Relaxed structures from a DFT study of Au on Ga's site in GaN (P63mc)

They can include metastable forms and reference structures, such as a clean host or a free molecule. Learned potentials proposed many of the starting structures, and made any amorphous part.

A periodic cell (AuGa149N150, charge +1, net moment 3 μB), relaxed in HSE06:
300
Lattice="15.9242 0 0 -7.9621 13.7908 0 0 0 15.534" pbc="T T T"
Au -0.001 1.839 0
Ga 6.382 1.842 -0.001
Ga 9.541 1.842 -0.001
Ga 3.239 1.857 0.014
Ga 12.684 1.857 0.014
Ga -1.636 4.635 0.014
Ga 1.635 4.635 0.014
Ga 4.789 4.604 -0.001
Ga 11.134 4.604 -0.001
Ga -3.195 7.365 -0.001
Ga -0.001 7.364 -0.001
Ga 3.193 7.365 -0.001
Ga -4.774 10.1 -0.001
Ga 4.773 10.1 -0.001
Ga 7.962 10.099 -0.001
Ga -6.359 12.814 0.014
Ga 6.358 12.814 0.014
Ga -3.178 12.867 -0.001
Ga 3.177 12.867 -0.001
N 3.19 1.839 1.956
N 6.371 1.84 1.951
N 9.552 1.84 1.951
N 12.733 1.839 1.956
N -1.596 4.601 1.956
N 1.595 4.601 1.956
N 4.776 4.596 1.951
N 7.962 4.597 1.95
N 11.147 4.596 1.951
N -3.188 7.356 1.951
N -0.001 7.355 1.951
N 3.187 7.356 1.951
N 6.37 7.354 1.95
N 9.553 7.354 1.95
N -4.778 10.11 1.951
N -1.593 10.113 1.95
N 1.592 10.113 1.95
N 4.777 10.11 1.951
N 7.962 10.114 1.951
N -6.368 12.866 1.956
N -3.185 12.871 1.951
N -0.001 12.872 1.95
N 3.184 12.871 1.951
N 6.367 12.866 1.956
N -0.001 1.839 2.12
Ga 1.636 0.893 2.623
Ga 4.79 0.916 2.594
Ga 7.962 0.918 2.59
Ga 11.133 0.916 2.594
Ga 14.287 0.893 2.623
Ga -0.001 3.729 2.623
Ga 3.19 3.681 2.6
Ga 6.372 3.679 2.589
Ga 9.552 3.679 2.589
Ga 12.733 3.681 2.6
Ga -1.597 6.448 2.594
Ga 1.595 6.448 2.594
Ga 4.779 6.437 2.589
Ga 7.962 6.435 2.588
Ga 11.144 6.437 2.589
Ga -3.184 9.194 2.59
Ga -0.001 9.197 2.588
Ga 3.183 9.194 2.59
Ga 6.369 9.191 2.589
Ga 9.554 9.191 2.589
Ga -4.768 11.942 2.594
Ga 4.767 11.942 2.594
Ga 7.962 11.945 2.6
Ga -1.59 11.95 2.588
Ga 1.589 11.95 2.588
N 4.778 0.919 4.543
N 7.962 0.919 4.54
N 11.145 0.919 4.543
N 3.184 3.677 4.547
N 6.369 3.677 4.54
N 9.554 3.677 4.54
N 12.739 3.677 4.547
N -1.594 6.437 4.543
N 1.592 6.437 4.543
N 4.777 6.436 4.54
N 7.962 6.435 4.54
N 11.146 6.436 4.54
N -3.185 9.194 4.54
N -0.001 9.194 4.539
N 3.184 9.194 4.54
N 6.369 9.193 4.54
N 9.554 9.193 4.54
N -4.777 11.95 4.543
N -1.593 11.952 4.539
N 1.591 11.952 4.539
N 4.776 11.95 4.543
N 7.962 11.952 4.547
N 1.599 0.915 4.561
N 14.324 0.915 4.561
N -0.001 3.685 4.561
Ga -0.001 1.839 5.184
Ga 3.194 1.841 5.189
Ga 6.372 1.84 5.178
Ga 9.551 1.84 5.178
Ga 12.729 1.841 5.189
Ga -1.6 4.604 5.189
Ga 1.599 4.604 5.189
Ga 4.781 4.599 5.179
Ga 7.962 4.598 5.177
Ga 11.142 4.599 5.179
Ga -3.188 7.357 5.178
Ga -0.001 7.358 5.179
Ga 3.187 7.357 5.178
Ga 6.37 7.354 5.177
Ga 9.553 7.354 5.177
Ga -4.777 10.11 5.178
Ga -1.592 10.113 5.177
Ga 1.591 10.113 5.177
Ga 4.776 10.11 5.178
Ga 7.962 10.108 5.179
Ga -6.368 12.862 5.189
Ga -3.183 12.869 5.179
Ga -0.001 12.871 5.177
Ga 3.181 12.87 5.179
Ga 6.367 12.862 5.189
N -0.001 1.839 7.135
N 3.186 1.839 7.137
N 6.37 1.839 7.129
N 9.553 1.839 7.129
N 12.737 1.839 7.137
N -1.594 4.598 7.137
N 1.593 4.598 7.137
N 4.779 4.598 7.129
N 7.962 4.597 7.129
N 11.144 4.598 7.129
N -3.186 7.355 7.129
N -0.001 7.356 7.129
N 3.185 7.355 7.129
N 6.369 7.355 7.129
N 9.554 7.355 7.129
N -4.778 10.112 7.129
N -1.593 10.113 7.129
N 1.592 10.113 7.129
N 4.777 10.112 7.129
N 7.962 10.111 7.129
N -6.37 12.869 7.137
N -3.184 12.871 7.129
N -0.001 12.871 7.129
N 3.183 12.871 7.129
N 6.368 12.869 7.137
Ga 1.594 0.918 7.766
Ga 4.782 0.917 7.765
Ga 7.962 0.918 7.765
Ga 11.141 0.917 7.765
Ga 14.329 0.918 7.766
Ga -0.001 3.679 7.766
Ga 3.189 3.68 7.765
Ga 6.371 3.678 7.765
Ga 9.552 3.678 7.765
Ga 12.734 3.68 7.765
Ga -1.594 6.441 7.765
Ga 1.593 6.441 7.765
Ga 4.778 6.437 7.765
Ga 7.962 6.435 7.765
Ga 11.145 6.437 7.765
Ga -3.185 9.194 7.765
Ga -0.001 9.195 7.765
Ga 3.184 9.194 7.765
Ga 6.369 9.192 7.765
Ga 9.554 9.192 7.765
Ga -4.774 11.948 7.765
Ga 4.772 11.948 7.765
Ga 7.962 11.946 7.765
Ga -1.591 11.951 7.765
Ga 1.59 11.951 7.765
N 1.594 0.918 9.723
N 4.781 0.917 9.717
N 7.962 0.918 9.717
N 11.143 0.917 9.717
N 14.329 0.918 9.723
N -0.001 3.679 9.723
N 3.188 3.68 9.716
N 6.37 3.677 9.718
N 9.553 3.677 9.718
N 12.735 3.68 9.716
N -1.593 6.44 9.717
N 1.592 6.44 9.717
N 4.777 6.436 9.718
N 7.962 6.435 9.718
N 11.146 6.436 9.718
N -3.185 9.194 9.717
N -0.001 9.194 9.718
N 3.184 9.194 9.717
N 6.369 9.193 9.718
N 9.554 9.193 9.718
N -4.774 11.949 9.717
N 4.773 11.949 9.717
N 7.962 11.947 9.716
N -1.592 11.951 9.718
N 1.591 11.951 9.718
Ga -0.001 1.839 10.339
Ga 3.193 1.842 10.34
Ga 12.73 1.842 10.34
Ga -1.6 4.603 10.34
Ga 1.599 4.603 10.34
Ga -6.368 12.862 10.34
Ga 6.367 12.862 10.34
Ga 6.372 1.839 10.351
Ga 9.551 1.839 10.351
Ga 4.781 4.599 10.352
Ga 7.962 4.598 10.352
Ga 11.142 4.599 10.352
Ga -3.188 7.357 10.351
Ga -0.001 7.358 10.352
Ga 3.187 7.357 10.351
Ga 6.37 7.354 10.352
Ga 9.553 7.354 10.352
Ga -4.777 10.11 10.351
Ga -1.593 10.113 10.352
Ga 1.592 10.113 10.352
Ga 4.776 10.11 10.351
Ga 7.962 10.108 10.352
Ga -3.183 12.87 10.352
Ga -0.001 12.871 10.352
Ga 3.182 12.87 10.352
N -0.001 1.839 12.316
N 3.195 1.844 12.296
N 6.371 1.84 12.305
N 9.552 1.84 12.305
N 12.729 1.844 12.296
N -1.603 4.603 12.296
N 1.602 4.603 12.296
N 4.779 4.598 12.307
N 7.962 4.597 12.306
N 11.144 4.598 12.307
N -3.188 7.356 12.305
N -0.001 7.355 12.307
N 3.187 7.356 12.305
N 6.37 7.354 12.306
N 9.553 7.354 12.306
N -4.778 10.11 12.305
N -1.593 10.113 12.306
N 1.592 10.113 12.306
N 4.777 10.11 12.305
N 7.962 10.11 12.307
N -6.37 12.859 12.296
N -3.185 12.871 12.307
N -0.001 12.871 12.306
N 3.184 12.871 12.307
N 6.369 12.859 12.296
Ga 1.611 0.908 12.882
Ga 4.785 0.918 12.936
Ga 7.962 0.918 12.938
Ga 11.138 0.918 12.936
Ga 14.312 0.908 12.882
Ga -0.001 3.699 12.882
Ga 3.19 3.681 12.936
Ga 6.372 3.678 12.94
Ga 9.551 3.678 12.94
Ga 12.733 3.681 12.936
Ga -1.596 6.443 12.936
Ga 1.595 6.443 12.936
Ga 4.779 6.437 12.94
Ga 7.962 6.435 12.94
Ga 11.144 6.437 12.94
Ga -3.184 9.194 12.938
Ga -0.001 9.196 12.94
Ga 3.183 9.194 12.938
Ga 6.368 9.191 12.94
Ga 9.555 9.191 12.94
Ga -4.773 11.945 12.936
Ga 4.772 11.945 12.936
Ga 7.962 11.945 12.936
Ga -1.591 11.951 12.94
Ga 1.59 11.951 12.94
N 1.736 0.836 14.839
N 14.187 0.836 14.839
N -0.001 3.844 14.839
N 4.795 0.916 14.893
N 7.962 0.916 14.893
N 11.128 0.916 14.893
N 3.188 3.68 14.896
N 6.371 3.677 14.895
N 9.552 3.677 14.895
N 12.735 3.68 14.896
N 4.778 6.437 14.895
N 7.962 6.435 14.894
N 11.145 6.437 14.895
N -1.599 6.453 14.893
N 1.598 6.453 14.893
N -3.183 9.195 14.893
N -0.001 9.196 14.894
N 3.182 9.195 14.893
N 6.368 9.192 14.895
N 9.555 9.192 14.895
N -4.766 11.938 14.893
N 4.765 11.938 14.893
N 7.962 11.947 14.896
N -1.591 11.951 14.894
N 1.59 11.951 14.894
Ga 7.962 4.6 15.532
Ga 6.372 7.353 15.532
Ga 9.551 7.353 15.532
Ga -1.591 10.114 15.531
Ga 1.59 10.114 15.531
Ga -0.001 12.869 15.531

A periodic cell (AuGa149N150, net moment 2 μB), relaxed in HSE06:
300
Lattice="15.9242 0 0 -7.9621 13.7908 0 0 0 15.534" pbc="T T T"
Ga 3.219 1.821 0.002
Ga 6.384 1.838 0
Ga 9.552 1.842 0
Ga 12.721 1.864 0.008
Ga 1.594 4.634 0.002
Ga 7.954 4.597 -0.001
Ga 11.131 4.604 -0.001
Ga -1.645 4.663 0.011
Ga 6.365 7.349 -0.001
Ga -3.202 7.374 0.002
Ga 3.191 7.368 0
Ga 9.545 7.35 -0.001
Ga -4.769 10.089 0.002
Ga 4.778 10.11 -0.001
Ga 7.96 10.097 -0.001
Ga -6.338 12.793 0.01
Ga 6.382 12.843 0.008
N 3.191 1.834 1.954
N 6.374 1.839 1.954
N 9.554 1.841 1.953
N 12.737 1.845 1.955
N -1.606 4.613 1.961
N 1.591 4.606 1.954
N 4.771 4.594 1.951
N 7.957 4.596 1.952
N 11.142 4.598 1.954
N -3.193 7.36 1.957
N -0.002 7.359 1.952
N 3.186 7.36 1.954
N 6.366 7.352 1.952
N 9.549 7.352 1.953
N -4.778 10.105 1.957
N -1.593 10.113 1.952
N 1.594 10.116 1.952
N 4.778 10.113 1.953
N 7.96 10.109 1.953
N -6.363 12.853 1.961
N -3.183 12.868 1.952
N 0.003 12.872 1.952
N 3.188 12.874 1.952
N 6.373 12.867 1.955
N 0.006 1.844 2.105
Ga 1.62 0.895 2.6
Ga 4.785 0.915 2.589
Ga 7.964 0.919 2.59
Ga 11.144 0.921 2.589
Ga 14.311 0.908 2.596
Ga -0.008 3.715 2.601
Ga 3.179 3.675 2.588
Ga 6.366 3.677 2.588
Ga 9.55 3.679 2.589
Ga 12.735 3.683 2.595
Ga 1.592 6.445 2.589
Ga 4.774 6.433 2.588
Ga 7.958 6.434 2.589
Ga 11.142 6.437 2.59
Ga -1.598 6.45 2.595
Ga -3.184 9.195 2.593
Ga 0.001 9.198 2.587
Ga 3.185 9.196 2.59
Ga 6.368 9.19 2.589
Ga 9.553 9.19 2.59
Ga -4.768 11.941 2.594
Ga 4.777 11.949 2.589
Ga 7.964 11.946 2.595
Ga -1.589 11.952 2.587
Ga 1.595 11.954 2.587
N 4.78 0.918 4.542
N 7.963 0.919 4.542
N 11.146 0.921 4.542
N 3.182 3.676 4.542
N 6.367 3.677 4.541
N 9.552 3.678 4.542
N 12.737 3.679 4.547
N -1.594 6.441 4.546
N 1.592 6.439 4.542
N 4.775 6.435 4.541
N 7.959 6.435 4.542
N 11.144 6.436 4.543
N -3.184 9.195 4.545
N 0.001 9.196 4.541
N 3.185 9.195 4.542
N 6.368 9.192 4.542
N 9.553 9.192 4.543
N -4.774 11.948 4.546
N 7.962 11.95 4.547
N -1.59 11.952 4.54
N 1.594 11.953 4.54
N 4.777 11.952 4.542
N 1.6 0.913 4.554
N 14.326 0.917 4.55
N -0.003 3.688 4.554
Ga 0.001 1.84 5.171
Ga 3.189 1.838 5.181
Ga 6.371 1.839 5.177
Ga 9.554 1.84 5.178
Ga 12.736 1.84 5.182
Ga -1.597 4.603 5.183
Ga 1.594 4.602 5.181
Ga 4.775 4.596 5.176
Ga 7.959 4.596 5.177
Ga 11.142 4.598 5.178
Ga -3.188 7.357 5.179
Ga 0 7.359 5.178
Ga 3.185 7.357 5.177
Ga 6.367 7.353 5.177
Ga 9.551 7.354 5.178
Ga -4.778 10.11 5.179
Ga -1.591 10.114 5.178
Ga 1.593 10.115 5.177
Ga 4.777 10.113 5.178
Ga 7.961 10.109 5.178
Ga -6.367 12.865 5.183
Ga -3.182 12.87 5.178
Ga 0.001 12.871 5.177
Ga 3.185 12.872 5.177
Ga 6.369 12.869 5.182
N 0.001 1.84 7.128
N 3.186 1.839 7.133
N 6.37 1.839 7.13
N 9.554 1.839 7.13
N 12.739 1.839 7.133
N -1.595 4.6 7.134
N 1.593 4.599 7.133
N 4.776 4.597 7.129
N 7.96 4.596 7.13
N 11.143 4.598 7.129
N -3.188 7.356 7.13
N 0 7.358 7.13
N 3.185 7.356 7.13
N 6.368 7.354 7.13
N 9.552 7.354 7.13
N -4.778 10.111 7.13
N -1.592 10.114 7.13
N 1.593 10.115 7.13
N 4.777 10.113 7.13
N 7.961 10.11 7.129
N -6.369 12.869 7.134
N -3.183 12.871 7.129
N 0.001 12.872 7.13
N 3.185 12.872 7.129
N 6.369 12.871 7.133
Ga 1.592 0.919 7.764
Ga 4.779 0.918 7.765
Ga 7.962 0.919 7.766
Ga 11.145 0.919 7.765
Ga 14.334 0.921 7.766
Ga -0.001 3.678 7.764
Ga 3.185 3.678 7.765
Ga 6.368 3.677 7.766
Ga 9.552 3.678 7.766
Ga 12.735 3.68 7.763
Ga -1.594 6.44 7.764
Ga 1.592 6.439 7.766
Ga 4.776 6.435 7.766
Ga 7.96 6.435 7.766
Ga 11.144 6.436 7.766
Ga -3.185 9.194 7.766
Ga 0 9.196 7.767
Ga 3.184 9.195 7.766
Ga 6.368 9.192 7.766
Ga 9.553 9.192 7.766
Ga -4.774 11.949 7.764
Ga 7.961 11.948 7.763
Ga -1.591 11.952 7.767
Ga 1.593 11.953 7.766
Ga 4.776 11.952 7.765
N 1.593 0.917 9.719
N 4.78 0.917 9.717
N 7.963 0.919 9.718
N 11.146 0.919 9.717
N 14.334 0.921 9.722
N -0.002 3.68 9.719
N 3.184 3.678 9.716
N 6.367 3.677 9.719
N 9.551 3.678 9.718
N 12.733 3.68 9.713
N -1.594 6.442 9.714
N 1.591 6.44 9.717
N 4.775 6.434 9.719
N 7.959 6.435 9.719
N 11.144 6.436 9.718
N -3.184 9.195 9.717
N 0.001 9.196 9.719
N 3.185 9.195 9.718
N 6.368 9.192 9.718
N 9.553 9.192 9.717
N -4.773 11.948 9.714
N 7.961 11.946 9.712
N -1.591 11.952 9.719
N 1.594 11.953 9.719
N 4.776 11.952 9.717
Ga 3.189 1.839 10.348
Ga 12.736 1.843 10.346
Ga -1.6 4.603 10.343
Ga 1.594 4.601 10.348
Ga -6.368 12.862 10.342
Ga 6.371 12.867 10.346
Ga 0.005 1.842 10.356
Ga 6.37 1.838 10.354
Ga 9.554 1.839 10.354
Ga 4.775 4.596 10.356
Ga 7.959 4.596 10.355
Ga 11.143 4.599 10.354
Ga -3.188 7.357 10.352
Ga -0.002 7.357 10.355
Ga 3.184 7.357 10.354
Ga 6.367 7.353 10.355
Ga 9.552 7.354 10.354
Ga -4.778 10.11 10.352
Ga -1.593 10.114 10.355
Ga 1.593 10.115 10.355
Ga 4.777 10.113 10.354
Ga 7.961 10.109 10.354
Ga -3.184 12.87 10.355
Ga 0.001 12.872 10.355
Ga 3.186 12.872 10.355
N 0.011 1.845 12.323
N 3.195 1.839 12.297
N 6.373 1.838 12.306
N 9.555 1.84 12.306
N 12.736 1.847 12.297
N -1.612 4.611 12.287
N 1.597 4.606 12.298
N 4.773 4.595 12.309
N 7.957 4.596 12.307
N 11.139 4.599 12.307
N -3.193 7.358 12.303
N -0.003 7.357 12.308
N 3.185 7.359 12.306
N 6.366 7.352 12.307
N 9.549 7.352 12.307
N -4.779 10.105 12.303
N -1.593 10.113 12.307
N 1.594 10.116 12.308
N 4.778 10.114 12.306
N 7.96 10.106 12.307
N -6.367 12.847 12.287
N -3.184 12.868 12.308
N 0.002 12.872 12.308
N 3.189 12.874 12.309
N 6.374 12.865 12.297
Ga 1.619 0.889 12.922
Ga 4.783 0.917 12.944
Ga 7.964 0.919 12.942
Ga 11.148 0.923 12.943
Ga 14.328 0.918 12.907
Ga -0.014 3.715 12.922
Ga 3.178 3.674 12.942
Ga 6.366 3.676 12.943
Ga 9.55 3.678 12.943
Ga 12.734 3.685 12.94
Ga -1.601 6.445 12.945
Ga 1.592 6.442 12.944
Ga 4.773 6.434 12.943
Ga 7.958 6.434 12.943
Ga 11.143 6.438 12.943
Ga -3.186 9.194 12.942
Ga 0 9.197 12.944
Ga 3.186 9.196 12.942
Ga 6.368 9.19 12.943
Ga 9.554 9.19 12.943
Ga -4.773 11.94 12.945
Ga 7.966 11.945 12.939
Ga -1.59 11.952 12.944
Ga 1.595 11.954 12.944
Ga 4.781 11.952 12.943
N 1.783 0.745 14.842
N 14.208 0.849 14.847
N -0.057 3.927 14.844
N 4.813 0.912 14.896
N 7.971 0.919 14.895
N 11.141 0.925 14.897
N 3.169 3.669 14.898
N 6.364 3.676 14.897
N 9.545 3.679 14.897
N 12.725 3.693 14.895
N 4.773 6.432 14.897
N 7.956 6.432 14.896
N 11.138 6.44 14.897
N -1.621 6.49 14.895
N 1.603 6.47 14.896
N -3.181 9.196 14.894
N 0.004 9.204 14.896
N 3.188 9.202 14.895
N 6.366 9.186 14.897
N 9.553 9.185 14.897
N -4.744 11.9 14.895
N 4.778 11.945 14.897
N 7.967 11.933 14.895
N -1.582 11.951 14.896
N 1.599 11.956 14.897
Au 0.122 1.907 15.456
Ga 4.768 4.592 15.531
Ga -0.006 7.365 15.529
Ga -1.591 10.115 15.531
Ga 1.595 10.118 15.532
Ga -3.179 12.862 15.529
Ga 0.006 12.872 15.532
Ga 3.191 12.875 15.531

A periodic cell (AuGa149N150, net moment 2 μB), relaxed in HSE06:
300
Lattice="15.9242 0 0 -7.9621 13.7908 0 0 0 15.534" pbc="T T T"
Ga 3.202 1.846 0.004
Ga 6.375 1.841 -0.001
Ga 9.548 1.841 -0.001
Ga 12.721 1.846 0.004
Ga -1.608 4.609 0.004
Ga 1.607 4.609 0.004
Ga 4.779 4.599 -0.001
Ga 7.961 4.599 -0.001
Ga 11.144 4.599 -0.001
Ga -3.19 7.359 -0.001
Ga 3.188 7.359 -0.001
Ga 6.37 7.355 -0.001
Ga 9.553 7.355 -0.001
Ga -4.776 10.108 -0.001
Ga -1.592 10.114 -0.002
Ga 1.591 10.114 -0.002
Ga 4.775 10.108 -0.001
Ga 7.961 10.11 -0.001
Ga -6.368 12.852 0.004
Ga -0.001 12.871 -0.002
Ga 6.367 12.853 0.004
Au -0.001 1.839 0.152
N 3.183 1.835 1.956
N 6.371 1.84 1.952
N 9.552 1.84 1.952
N 12.74 1.835 1.956
N -1.589 4.598 1.956
N 1.588 4.598 1.956
N 4.774 4.595 1.953
N 7.962 4.598 1.952
N 11.149 4.595 1.953
N -3.187 7.356 1.952
N -0.001 7.356 1.952
N 3.186 7.356 1.952
N 6.369 7.355 1.952
N 9.554 7.355 1.952
N -4.778 10.112 1.952
N -1.593 10.113 1.952
N 1.592 10.113 1.952
N 4.777 10.112 1.952
N 7.961 10.117 1.953
N -6.368 12.874 1.956
N -3.185 12.871 1.952
N -0.001 12.872 1.952
N 3.184 12.871 1.952
N 6.366 12.874 1.956
N 0 1.839 2.277
Ga 4.781 0.919 2.59
Ga 7.962 0.919 2.588
Ga 11.142 0.919 2.59
Ga 3.18 3.675 2.594
Ga 6.369 3.678 2.588
Ga 9.554 3.678 2.588
Ga 12.743 3.675 2.594
Ga -1.595 6.439 2.59
Ga 1.594 6.439 2.59
Ga 4.777 6.435 2.588
Ga 7.961 6.436 2.588
Ga 11.146 6.435 2.588
Ga -3.185 9.194 2.588
Ga -0.001 9.195 2.587
Ga 3.184 9.194 2.588
Ga 6.37 9.194 2.588
Ga 9.553 9.194 2.588
Ga -4.776 11.949 2.59
Ga 4.775 11.949 2.59
Ga -1.592 11.952 2.587
Ga 1.591 11.952 2.587
Ga 7.962 11.957 2.594
Ga 1.617 0.905 2.652
Ga 14.306 0.905 2.651
Ga -0.001 3.707 2.651
N 4.782 0.919 4.542
N 7.962 0.919 4.54
N 11.141 0.92 4.542
N 3.184 3.678 4.547
N 6.37 3.678 4.54
N 9.553 3.678 4.54
N 12.739 3.678 4.547
N -1.596 6.44 4.542
N 1.595 6.44 4.542
N 4.777 6.437 4.54
N 7.961 6.436 4.541
N 11.146 6.437 4.54
N -3.185 9.194 4.54
N -0.001 9.195 4.54
N 3.183 9.194 4.54
N 6.369 9.193 4.54
N 9.554 9.193 4.54
N -4.775 11.947 4.542
N 4.774 11.947 4.542
N -1.592 11.952 4.54
N 1.591 11.952 4.54
N 7.962 11.952 4.547
N 1.618 0.905 4.598
N 14.306 0.905 4.598
N -0.001 3.707 4.598
Ga -0.001 1.839 5.164
Ga 3.197 1.841 5.197
Ga 6.372 1.839 5.177
Ga 9.551 1.839 5.177
Ga 12.726 1.841 5.197
Ga -1.601 4.608 5.197
Ga 1.6 4.608 5.197
Ga 4.779 4.598 5.176
Ga 7.962 4.598 5.177
Ga 11.144 4.598 5.176
Ga -3.187 7.358 5.177
Ga -0.001 7.357 5.176
Ga 3.186 7.358 5.177
Ga 6.37 7.355 5.177
Ga 9.553 7.355 5.177
Ga -4.777 10.11 5.177
Ga -1.593 10.114 5.177
Ga 1.591 10.114 5.177
Ga 4.775 10.111 5.177
Ga 7.962 10.111 5.176
Ga -6.365 12.859 5.197
Ga -3.184 12.871 5.177
Ga -0.001 12.871 5.177
Ga 3.183 12.871 5.177
Ga 6.364 12.859 5.197
N -0.001 1.839 7.129
N 3.193 1.842 7.144
N 6.372 1.84 7.13
N 9.551 1.84 7.13
N 12.73 1.842 7.144
N -1.6 4.603 7.144
N 1.599 4.603 7.144
N 4.781 4.6 7.128
N 7.961 4.598 7.13
N 11.142 4.6 7.128
N -3.187 7.357 7.13
N -0.001 7.357 7.129
N 3.186 7.357 7.13
N 6.37 7.355 7.13
N 9.553 7.355 7.13
N -4.777 10.111 7.13
N -1.593 10.113 7.13
N 1.592 10.113 7.13
N 4.776 10.111 7.13
N 7.961 10.108 7.128
N -6.369 12.862 7.144
N -3.184 12.871 7.129
N -0.001 12.871 7.13
N 3.183 12.871 7.129
N 6.367 12.862 7.144
Ga 1.593 0.919 7.757
Ga 4.783 0.917 7.768
Ga 7.961 0.919 7.766
Ga 11.14 0.917 7.767
Ga 14.33 0.919 7.757
Ga -0.001 3.679 7.757
Ga 3.191 3.682 7.768
Ga 6.37 3.678 7.766
Ga 9.553 3.678 7.766
Ga 12.732 3.682 7.768
Ga -1.594 6.442 7.767
Ga 1.593 6.442 7.767
Ga 4.778 6.437 7.766
Ga 7.961 6.436 7.766
Ga 11.145 6.437 7.766
Ga -3.185 9.194 7.766
Ga -0.001 9.195 7.766
Ga 3.184 9.194 7.766
Ga 6.369 9.193 7.766
Ga 9.554 9.193 7.766
Ga -4.773 11.948 7.768
Ga 4.772 11.948 7.768
Ga 7.961 11.944 7.768
Ga -1.592 11.952 7.766
Ga 1.591 11.952 7.766
N 1.596 0.917 9.711
N 4.783 0.916 9.717
N 7.961 0.919 9.719
N 11.14 0.916 9.717
N 14.327 0.917 9.711
N -0.001 3.683 9.711
N 3.191 3.681 9.714
N 6.37 3.678 9.719
N 9.553 3.678 9.719
N 12.732 3.681 9.714
N -1.593 6.443 9.717
N 1.592 6.443 9.717
N 4.777 6.437 9.719
N 7.961 6.436 9.719
N 11.146 6.437 9.719
N -3.185 9.194 9.719
N -0.001 9.195 9.719
N 3.184 9.194 9.719
N 6.369 9.193 9.719
N 9.554 9.193 9.719
N -4.772 11.948 9.717
N 4.77 11.948 9.717
N 7.961 11.945 9.715
N -1.592 11.951 9.719
N 1.591 11.951 9.719
Ga -0.001 1.839 10.328
Ga 3.191 1.841 10.338
Ga 12.732 1.841 10.338
Ga -1.599 4.602 10.338
Ga 1.597 4.602 10.338
Ga -6.369 12.864 10.338
Ga 6.368 12.864 10.338
Ga 6.371 1.839 10.355
Ga 9.552 1.839 10.355
Ga 4.78 4.599 10.356
Ga 7.961 4.597 10.355
Ga 11.143 4.599 10.356
Ga -3.187 7.357 10.355
Ga -0.001 7.357 10.355
Ga 3.185 7.357 10.355
Ga 6.369 7.355 10.355
Ga 9.554 7.355 10.355
Ga -4.777 10.112 10.355
Ga -1.593 10.113 10.355
Ga 1.592 10.113 10.355
Ga 4.776 10.112 10.355
Ga 7.961 10.11 10.356
Ga -3.184 12.87 10.355
Ga -0.001 12.871 10.355
Ga 3.182 12.87 10.355
N -0.001 1.839 12.281
N 3.195 1.846 12.285
N 6.371 1.84 12.308
N 9.552 1.84 12.308
N 12.728 1.846 12.285
N -1.604 4.603 12.285
N 1.603 4.603 12.285
N 4.779 4.599 12.309
N 7.961 4.598 12.308
N 11.144 4.599 12.309
N -3.187 7.356 12.308
N -0.001 7.355 12.309
N 3.186 7.356 12.308
N 6.369 7.355 12.308
N 9.553 7.355 12.308
N -4.778 10.112 12.308
N -1.593 10.113 12.308
N 1.592 10.113 12.308
N 4.776 10.112 12.308
N 7.961 10.11 12.309
N -6.371 12.859 12.285
N -3.186 12.872 12.309
N -0.001 12.871 12.308
N 3.185 12.872 12.309
N 6.37 12.859 12.285
Ga 1.598 0.916 12.885
Ga 4.776 0.921 12.94
Ga 7.961 0.919 12.943
Ga 11.147 0.921 12.94
Ga 14.325 0.916 12.884
Ga -0.001 3.685 12.884
Ga 3.184 3.678 12.935
Ga 6.37 3.678 12.943
Ga 9.553 3.678 12.943
Ga 12.739 3.678 12.935
Ga -1.594 6.434 12.94
Ga 1.593 6.434 12.94
Ga 4.777 6.436 12.943
Ga 7.961 6.436 12.943
Ga 11.146 6.436 12.943
Ga -3.185 9.194 12.943
Ga -0.001 9.194 12.944
Ga 3.184 9.194 12.943
Ga 6.369 9.193 12.943
Ga 9.554 9.193 12.943
Ga -4.78 11.952 12.94
Ga -1.593 11.952 12.944
Ga 1.592 11.952 12.944
Ga 4.779 11.952 12.94
Ga 7.961 11.952 12.935
N 1.712 0.85 14.802
N 14.211 0.85 14.801
N -0.001 3.817 14.801
N 4.788 0.919 14.895
N 7.961 0.918 14.896
N 11.135 0.919 14.895
N 3.186 3.679 14.894
N 6.37 3.679 14.897
N 9.553 3.679 14.897
N 12.737 3.679 14.894
N -1.599 6.446 14.895
N 1.597 6.446 14.895
N 4.778 6.436 14.897
N 7.961 6.436 14.897
N 11.145 6.436 14.897
N -3.184 9.195 14.896
N -0.001 9.195 14.897
N 3.183 9.195 14.896
N 6.369 9.193 14.897
N 9.554 9.193 14.897
N -4.772 11.942 14.895
N 4.771 11.942 14.895
N 7.961 11.95 14.894
N -1.592 11.952 14.897
N 1.591 11.952 14.897
Ga -0.001 7.357 15.532
Ga -3.184 12.871 15.532
Ga 3.183 12.871 15.532
